Relaxed crystal structures

CaAg2Al3 (P6/mmm), relaxed in r2SCAN:
{"group": "P6/mmm", "cell": {"a": 5.505, "c": 4.387}, "sites": [["Ca", "1a", 0, 0, 0], ["Ag", "2c", "1/3", "2/3", 0], ["Al", "3g", 0.5, 0, 0.5]]}

Nb2PdAl3 (P63/mmc), relaxed in r2SCAN:
{"group": "P6_3/mmc", "cell": {"a": 5.213, "c": 7.952}, "sites": [["Nb", "4f", "1/3", "2/3", 0.0724], ["Pd", "2a", 0, 0, 0], ["Al", "6h", 0.8291, 0.6582, 0.25]]}

Nb2RuAl3 (P63/mmc), relaxed in r2SCAN:
{"group": "P6_3/mmc", "cell": {"a": 5.174, "c": 7.997}, "sites": [["Nb", "4f", "1/3", "2/3", 0.071], ["Ru", "2a", 0, 0, 0], ["Al", "6h", 0.8315, 0.663, 0.25]]}

Sr2AgAl3 (Cm), relaxed in r2SCAN:
{"group": "Cm", "cell": {"a": 11.195, "b": 4.707, "c": 7.885, "beta": 133.1}, "sites": [["Sr", "2a", 0, 0, 0], ["Sr", "2a", 0.1029, 0, 0.6103], ["Ag", "2a", 0.3862, 0, 0.5809], ["Al", "2a", 0.3914, 0, 0.2064], ["Al", "2a", 0.7143, 0, 0.3995], ["Al", "2a", 0.7179, 0, 0.0405]]}

Tb2RhAl3 (P63/mmc), relaxed in r2SCAN:
{"group": "P6_3/mmc", "cell": {"a": 5.527, "c": 8.703}, "sites": [["Tb", "4f", "1/3", "2/3", 0.0563], ["Rh", "2a", 0, 0, 0], ["Al", "6h", 0.8369, 0.6738, 0.25]]}

Tb2RhAl3 (R-3m), relaxed in r2SCAN:
{"group": "R-3m", "cell": {"a": 5.489, "c": 13.167}, "sites": [["Tb", "6c", 0, 0, 0.3747], ["Rh", "3a", 0, 0, 0], ["Al", "9d", 0.5, 0, 0.5]]}
